Relaxed structures from a DFT study of SiClN(C(CH3)(NCH3))(CH3) adsorbed on Ni/Si-terminated NiSi(111)

They can include metastable forms and reference structures, such as a clean host or a free molecule. Learned potentials proposed many of the starting structures, and made any amorphous part.

A slab (C4ClH9N2Ni42Si49), relaxed in rev-vdW-DF2 with the first 51 atoms held:
107
Lattice="12.2077 0 0 -3.6401 9.4845 0 0 0 27.5" pbc="T T F"
Si 10.925 0.632 6
Si 5.643 3.794 6
Si 0.36 6.955 6
Ni 10.224 2.833 6.214
Ni 4.942 5.995 6.214
Ni -0.341 9.156 6.214
Si 5.426 0.475 6.349
Si 0.144 3.637 6.349
Si 7.069 6.798 6.349
Si 1.746 1.488 6.425
Si 8.671 4.65 6.425
Si 3.389 7.811 6.425
Ni 3.874 2.291 6.56
Ni -1.409 5.453 6.56
Ni 5.516 8.614 6.56
Si 8.455 1.331 6.774
Si 3.172 4.492 6.774
Si -2.11 7.654 6.774
Ni 6.365 2.25 7.511
Ni 1.083 5.412 7.511
Ni 8.008 8.573 7.511
Ni -0.119 1.743 7.78
Ni 6.806 4.905 7.78
Ni 1.523 8.066 7.78
Si 9.998 2.662 8.517
Si 4.716 5.824 8.517
Si -0.567 8.985 8.517
Ni 2.372 1.702 8.731
Ni 9.297 4.863 8.731
Ni 4.015 8.025 8.731
Si 6.102 0.357 8.942
Si 4.499 2.505 8.866
Si 0.82 3.518 8.942
Si -0.783 5.667 8.866
Si 7.745 6.68 8.942
Si 6.142 8.828 8.866
Ni 8.229 1.16 9.077
Ni 2.947 4.321 9.077
Ni -2.336 7.483 9.077
Si 0.603 0.2 9.291
Si 7.528 3.361 9.291
Si 2.246 6.522 9.291
Ni 10.721 1.119 10.028
Ni 5.438 4.28 10.028
Ni 0.156 7.441 10.028
Ni 4.236 0.612 10.296
Ni -1.046 3.773 10.296
Ni 5.879 6.934 10.296
Si 2.147 1.531 11.033
Si 9.072 4.692 11.033
Si 3.789 7.854 11.033
Ni 6.705 0.553 11.243
Ni 1.447 3.727 11.225
Ni 8.366 6.892 11.243
Si 8.851 1.349 11.422
Si 5.167 2.39 11.437
Si 3.576 4.509 11.392
Si -0.101 5.533 11.446
Si -1.709 7.691 11.391
Si 6.798 8.695 11.496
Ni 0.374 0.017 11.593
Ni 7.303 3.177 11.577
Ni 2.039 6.339 11.59
Si -0.321 2.228 11.791
Si 6.631 5.394 11.782
Si 1.303 8.533 11.87
Ni 9.786 3.144 12.524
Ni 4.524 6.288 12.48
Ni -0.815 9.47 12.598
Ni 3.29 2.633 12.81
Ni -1.974 5.744 12.831
Ni 4.915 8.94 12.893
Si 6.488 0.432 13.554
Si 1.258 3.4 13.594
Si 8.207 6.593 13.638
Ni 5.724 2.569 13.692
Ni 0.443 5.649 13.675
Ni 7.366 8.812 13.71
Si 7.89 3.187 13.946
Si -1.083 7.531 13.913
Si 0.922 0.03 13.967
Si 9.54 1.272 14.033
Ni -0.479 1.847 13.987
Si 4.265 4.41 13.978
Ni 6.455 5.025 13.974
Si 2.595 6.155 14.003
Si 4.095 1.041 14.248
Ni 1.094 8.285 14.169
Si -1.095 4.044 14.258
Si 5.826 7.208 14.305
Si 3.684 8.08 14.888
H 2.966 3.001 15.906
N 3.709 1.05 16.009
N 0.614 8.292 16.112
H 0.786 6.209 16.21
C 3.232 2.265 16.674
C 0.25 9.394 16.73
Cl 3.729 9.013 16.812
C 0.731 7.063 16.898
H 2.326 2.064 17.265
H 4.008 2.712 17.317
H 1.651 7.07 17.509
H -0.14 6.906 17.553
C 0.02 9.434 18.216
H -1.035 9.213 18.449
H 3.894 0.937 18.627
H 0.644 8.694 18.727

A slab (C4ClH9N2Ni42Si49), relaxed in rev-vdW-DF2 with the first 51 atoms held:
107
Lattice="12.2077 0 0 -3.6401 9.4845 0 0 0 27.5" pbc="T T F"
Si 10.925 0.632 6
Si 5.643 3.794 6
Si 0.36 6.955 6
Ni 10.224 2.833 6.214
Ni 4.942 5.995 6.214
Ni -0.341 9.156 6.214
Si 5.426 0.475 6.349
Si 0.144 3.637 6.349
Si 7.069 6.798 6.349
Si 1.746 1.488 6.425
Si 8.671 4.65 6.425
Si 3.389 7.811 6.425
Ni 3.874 2.291 6.56
Ni -1.409 5.453 6.56
Ni 5.516 8.614 6.56
Si 8.455 1.331 6.774
Si 3.172 4.492 6.774
Si -2.11 7.654 6.774
Ni 6.365 2.25 7.511
Ni 1.083 5.412 7.511
Ni 8.008 8.573 7.511
Ni -0.119 1.743 7.78
Ni 6.806 4.905 7.78
Ni 1.523 8.066 7.78
Si 9.998 2.662 8.517
Si 4.716 5.824 8.517
Si -0.567 8.985 8.517
Ni 2.372 1.702 8.731
Ni 9.297 4.863 8.731
Ni 4.015 8.025 8.731
Si 6.102 0.357 8.942
Si 4.499 2.505 8.866
Si 0.82 3.518 8.942
Si -0.783 5.667 8.866
Si 7.745 6.68 8.942
Si 6.142 8.828 8.866
Ni 8.229 1.16 9.077
Ni 2.947 4.321 9.077
Ni -2.336 7.483 9.077
Si 0.603 0.2 9.291
Si 7.528 3.361 9.291
Si 2.246 6.522 9.291
Ni 10.721 1.119 10.028
Ni 5.438 4.28 10.028
Ni 0.156 7.441 10.028
Ni 4.236 0.612 10.296
Ni -1.046 3.773 10.296
Ni 5.879 6.934 10.296
Si 2.147 1.531 11.033
Si 9.072 4.692 11.033
Si 3.789 7.854 11.033
Ni 6.715 0.558 11.225
Si 8.818 1.336 11.337
Ni 1.418 3.709 11.287
Si 3.573 4.469 11.424
Si -0.055 5.55 11.415
Ni 8.339 6.924 11.429
Si -1.679 7.699 11.383
Si 6.827 8.724 11.372
Ni 0.423 0.006 11.534
Si 5.164 2.361 11.503
Ni 7.3 3.176 11.586
Ni 2.048 6.33 11.597
Si -0.326 2.207 11.833
Si 6.621 5.365 11.824
Si 1.345 8.551 11.789
Ni 4.508 6.249 12.532
Ni 9.688 3.049 12.57
Ni -1.939 5.745 12.649
Ni -0.768 9.48 12.577
Ni 4.992 8.831 12.823
Ni 3.289 2.588 12.885
Si 6.634 0.276 13.631
Ni 7.501 8.847 13.551
Ni 5.741 2.456 13.736
Si 1.251 3.458 13.703
Ni 0.427 5.639 13.708
Si 0.994 0.392 13.853
Si 9.561 1.053 13.876
Si -0.91 7.53 13.95
Si 2.598 6.28 13.955
Si 6.117 7.116 13.958
Si 8.959 7.207 13.983
Ni 1.247 8.15 13.985
Ni -0.604 2.021 14.095
Si 7.858 3.121 14.051
Si 4.206 4.349 14.081
Ni 6.398 4.881 14.069
Si -1.315 4.204 14.176
Si 4.237 0.859 14.303
Si 8.226 5.48 15.307
N 9.891 1.742 15.522
C 8.965 2.892 15.721
N 9.705 4.225 15.747
H 10.891 0.084 16.322
C 10.244 0.897 16.678
H 7.505 1.732 16.78
C 8.044 2.682 16.914
H -1.241 5.489 16.885
H 7.286 3.475 16.976
C -1.703 4.496 16.976
H 9.355 0.448 17.149
H -0.903 3.745 17.062
Cl 7.769 6.17 17.27
H 10.797 1.473 17.434
H 8.581 2.644 17.875
H 9.871 4.482 17.871

A slab (C4ClH9N2Ni42Si49), relaxed in rev-vdW-DF2 with the first 51 atoms held:
107
Lattice="12.2077 0 0 -3.6401 9.4845 0 0 0 27.5" pbc="T T F"
Si 10.925 0.632 6
Si 5.643 3.794 6
Si 0.36 6.955 6
Ni 10.224 2.833 6.214
Ni 4.942 5.995 6.214
Ni -0.341 9.156 6.214
Si 5.426 0.475 6.349
Si 0.144 3.637 6.349
Si 7.069 6.798 6.349
Si 1.746 1.488 6.425
Si 8.671 4.65 6.425
Si 3.389 7.811 6.425
Ni 3.874 2.291 6.56
Ni -1.409 5.453 6.56
Ni 5.516 8.614 6.56
Si 8.455 1.331 6.774
Si 3.172 4.492 6.774
Si -2.11 7.654 6.774
Ni 6.365 2.25 7.511
Ni 1.083 5.412 7.511
Ni 8.008 8.573 7.511
Ni -0.119 1.743 7.78
Ni 6.806 4.905 7.78
Ni 1.523 8.066 7.78
Si 9.998 2.662 8.517
Si 4.716 5.824 8.517
Si -0.567 8.985 8.517
Ni 2.372 1.702 8.731
Ni 9.297 4.863 8.731
Ni 4.015 8.025 8.731
Si 6.102 0.357 8.942
Si 4.499 2.505 8.866
Si 0.82 3.518 8.942
Si -0.783 5.667 8.866
Si 7.745 6.68 8.942
Si 6.142 8.828 8.866
Ni 8.229 1.16 9.077
Ni 2.947 4.321 9.077
Ni -2.336 7.483 9.077
Si 0.603 0.2 9.291
Si 7.528 3.361 9.291
Si 2.246 6.522 9.291
Ni 10.721 1.119 10.028
Ni 5.438 4.28 10.028
Ni 0.156 7.441 10.028
Ni 4.236 0.612 10.296
Ni -1.046 3.773 10.296
Ni 5.879 6.934 10.296
Si 2.147 1.531 11.033
Si 9.072 4.692 11.033
Si 3.789 7.854 11.033
Ni 6.735 0.569 11.216
Ni 8.348 6.899 11.235
Ni 1.435 3.728 11.281
Si 8.86 1.357 11.405
Si 3.585 4.48 11.424
Si -0.1 5.548 11.413
Si -1.714 7.674 11.407
Si 6.813 8.709 11.437
Si 5.197 2.362 11.515
Ni 0.397 0.004 11.566
Ni 7.325 3.2 11.623
Ni 2.045 6.332 11.575
Si -0.317 2.217 11.776
Si 6.613 5.394 11.787
Si 1.335 8.56 11.779
Ni 9.772 3.123 12.534
Ni 4.49 6.287 12.52
Ni -1.999 5.755 12.746
Ni -0.862 9.41 12.67
Ni 4.93 8.953 12.82
Ni 3.31 2.582 12.877
Si 6.56 0.296 13.604
Ni 0.511 5.607 13.612
Ni 7.392 8.884 13.628
Si 1.262 3.365 13.675
Ni 5.762 2.54 13.769
Si 8.302 6.677 13.811
Si 2.607 6.337 13.943
Si 9.484 1.24 14.011
Ni -0.556 1.915 13.966
Si 4.231 4.394 14.049
Ni 6.424 5.048 13.971
Si -0.949 7.37 13.981
Ni 1.193 8.157 13.951
Si 0.916 0.188 14.101
Si 7.919 3.272 14.086
Si 5.883 7.251 14.116
Si -1.128 4.148 14.228
Si 4.231 0.885 14.277
Si 9.259 4.711 15.577
N 9.011 6.594 15.663
C -1.927 7.583 15.686
N -2.356 8.955 15.693
H 7.687 8.007 16.515
H 0.685 1.189 16.714
H -0.658 6.17 16.736
H 7.161 6.312 16.664
C 8.031 6.982 16.709
C 1.228 0.255 16.926
C -1.032 7.197 16.858
H -0.159 7.866 16.885
H 2.237 0.521 17.287
Cl 9.125 4.13 17.603
H 8.479 6.904 17.71
H -2.944 9.216 17.735
H -1.554 7.263 17.826

A slab (C4ClH9N2Ni42Si49), relaxed in rev-vdW-DF2 with the first 51 atoms held:
107
Lattice="12.2077 0 0 -3.6401 9.4845 0 0 0 27.5" pbc="T T F"
Si 10.925 0.632 6
Si 5.643 3.794 6
Si 0.36 6.955 6
Ni 10.224 2.833 6.214
Ni 4.942 5.995 6.214
Ni -0.341 9.156 6.214
Si 5.426 0.475 6.349
Si 0.144 3.637 6.349
Si 7.069 6.798 6.349
Si 1.746 1.488 6.425
Si 8.671 4.65 6.425
Si 3.389 7.811 6.425
Ni 3.874 2.291 6.56
Ni -1.409 5.453 6.56
Ni 5.516 8.614 6.56
Si 8.455 1.331 6.774
Si 3.172 4.492 6.774
Si -2.11 7.654 6.774
Ni 6.365 2.25 7.511
Ni 1.083 5.412 7.511
Ni 8.008 8.573 7.511
Ni -0.119 1.743 7.78
Ni 6.806 4.905 7.78
Ni 1.523 8.066 7.78
Si 9.998 2.662 8.517
Si 4.716 5.824 8.517
Si -0.567 8.985 8.517
Ni 2.372 1.702 8.731
Ni 9.297 4.863 8.731
Ni 4.015 8.025 8.731
Si 6.102 0.357 8.942
Si 4.499 2.505 8.866
Si 0.82 3.518 8.942
Si -0.783 5.667 8.866
Si 7.745 6.68 8.942
Si 6.142 8.828 8.866
Ni 8.229 1.16 9.077
Ni 2.947 4.321 9.077
Ni -2.336 7.483 9.077
Si 0.603 0.2 9.291
Si 7.528 3.361 9.291
Si 2.246 6.522 9.291
Ni 10.721 1.119 10.028
Ni 5.438 4.28 10.028
Ni 0.156 7.441 10.028
Ni 4.236 0.612 10.296
Ni -1.046 3.773 10.296
Ni 5.879 6.934 10.296
Si 2.147 1.531 11.033
Si 9.072 4.692 11.033
Si 3.789 7.854 11.033
Ni 6.728 0.548 11.229
Ni 1.432 3.732 11.236
Ni 8.369 6.876 11.216
Si 8.874 1.363 11.444
Si 3.585 4.509 11.434
Si -1.702 7.652 11.435
Si 5.192 2.37 11.467
Si -0.104 5.545 11.479
Ni 2.035 6.322 11.544
Si 6.797 8.688 11.501
Ni 7.323 3.169 11.59
Ni -3.265 9.483 11.576
Si -0.35 2.202 11.731
Si 6.625 5.39 11.802
Si 1.292 8.551 11.795
Ni -0.82 9.47 12.55
Ni 4.498 6.284 12.599
Ni 9.774 3.164 12.656
Ni 3.307 2.605 12.803
Ni -1.933 5.769 12.928
Ni 4.898 8.932 12.886
Si 1.252 3.236 13.519
Si 6.525 0.369 13.619
Si 8.2 6.595 13.609
Ni 5.701 2.572 13.723
Ni 0.678 5.686 13.734
Si 2.677 6.982 13.686
Ni 7.346 8.838 13.726
Ni -0.527 1.82 13.907
Si 0.907 0.022 13.956
Si 9.471 1.232 14.04
Si 7.831 3.244 13.961
Ni 6.404 5.045 14.009
Ni 1.017 8.359 14.021
Si 4.2 4.372 14.113
Si -1.099 7.577 14.057
Si -0.926 4.135 14.248
Si 4.126 1.029 14.274
Si 5.859 7.236 14.314
Si 2.17 5.003 15.312
N -0.898 4.093 16.1
H 9.418 4.984 16.065
N 1.409 3.673 16.4
H 3.382 3.003 16.626
C 10.001 4.333 16.732
C 0.133 3.635 16.836
H 9.433 3.4 16.877
Cl 2.699 6.267 16.977
C 2.419 2.902 17.144
H 2.157 1.833 17.157
H 10.117 4.855 17.692
H 0.169 1.927 18.108
C -0.134 2.985 18.163
H 2.547 3.27 18.173
H 11.017 3.012 18.435
H 0.458 3.453 18.962

A slab (C4ClH9N2Ni42Si49), relaxed in rev-vdW-DF2 with the first 51 atoms held:
107
Lattice="12.2077 0 0 -3.6401 9.4845 0 0 0 27.5" pbc="T T F"
Si 10.925 0.632 6
Si 5.643 3.794 6
Si 0.36 6.955 6
Ni 10.224 2.833 6.214
Ni 4.942 5.995 6.214
Ni -0.341 9.156 6.214
Si 5.426 0.475 6.349
Si 0.144 3.637 6.349
Si 7.069 6.798 6.349
Si 1.746 1.488 6.425
Si 8.671 4.65 6.425
Si 3.389 7.811 6.425
Ni 3.874 2.291 6.56
Ni -1.409 5.453 6.56
Ni 5.516 8.614 6.56
Si 8.455 1.331 6.774
Si 3.172 4.492 6.774
Si -2.11 7.654 6.774
Ni 6.365 2.25 7.511
Ni 1.083 5.412 7.511
Ni 8.008 8.573 7.511
Ni -0.119 1.743 7.78
Ni 6.806 4.905 7.78
Ni 1.523 8.066 7.78
Si 9.998 2.662 8.517
Si 4.716 5.824 8.517
Si -0.567 8.985 8.517
Ni 2.372 1.702 8.731
Ni 9.297 4.863 8.731
Ni 4.015 8.025 8.731
Si 6.102 0.357 8.942
Si 4.499 2.505 8.866
Si 0.82 3.518 8.942
Si -0.783 5.667 8.866
Si 7.745 6.68 8.942
Si 6.142 8.828 8.866
Ni 8.229 1.16 9.077
Ni 2.947 4.321 9.077
Ni -2.336 7.483 9.077
Si 0.603 0.2 9.291
Si 7.528 3.361 9.291
Si 2.246 6.522 9.291
Ni 10.721 1.119 10.028
Ni 5.438 4.28 10.028
Ni 0.156 7.441 10.028
Ni 4.236 0.612 10.296
Ni -1.046 3.773 10.296
Ni 5.879 6.934 10.296
Si 2.147 1.531 11.033
Si 9.072 4.692 11.033
Si 3.789 7.854 11.033
Ni 6.729 0.556 11.206
Ni 1.448 3.712 11.227
Si 8.857 1.355 11.42
Si 3.597 4.515 11.434
Si -0.064 5.537 11.433
Ni 8.335 6.892 11.377
Si -1.701 7.673 11.379
Si 5.157 2.365 11.47
Si 6.788 8.715 11.451
Ni 0.378 0.008 11.565
Ni 7.291 3.169 11.564
Ni 2.049 6.324 11.572
Si -0.331 2.22 11.794
Si 1.336 8.547 11.78
Si 6.586 5.376 11.856
Ni -0.799 9.458 12.548
Ni 9.731 3.144 12.573
Ni 4.477 6.308 12.642
Ni -1.944 5.715 12.721
Ni 3.27 2.601 12.837
Ni 4.926 8.955 12.855
Si 6.523 0.302 13.576
Si 1.274 3.456 13.626
Ni 5.672 2.496 13.695
Ni 0.435 5.684 13.687
Ni 7.365 8.902 13.672
Si 8.762 7.128 13.827
Si 0.956 0.212 13.893
Si 7.783 3.164 13.921
Si 2.543 6.38 13.913
Si 9.466 1.251 14.049
Ni -0.547 1.912 14
Si -1.019 7.537 13.961
Ni 1.134 8.2 13.973
Si 4.12 4.354 14.08
Ni 6.278 4.957 14.093
Si -1.093 4.098 14.198
Si 4.153 0.907 14.277
Si 5.822 7.282 14.292
Si 7.837 5.759 15.433
H 3.429 8.107 15.658
N 5.422 7.627 16.097
C 4.121 8.171 16.502
Cl 9.107 4.456 16.612
N 7.56 6.995 16.775
H 4.197 9.233 16.792
H -2.563 7.141 16.981
C 6.394 7.612 17.017
H 3.689 7.593 17.333
C 8.745 7.401 17.553
H 8.751 8.489 17.703
H 6.19 9.423 18.154
C 6.188 8.332 18.319
H 8.802 6.883 18.523
H 5.213 8.074 18.749
H 6.962 8.085 19.049
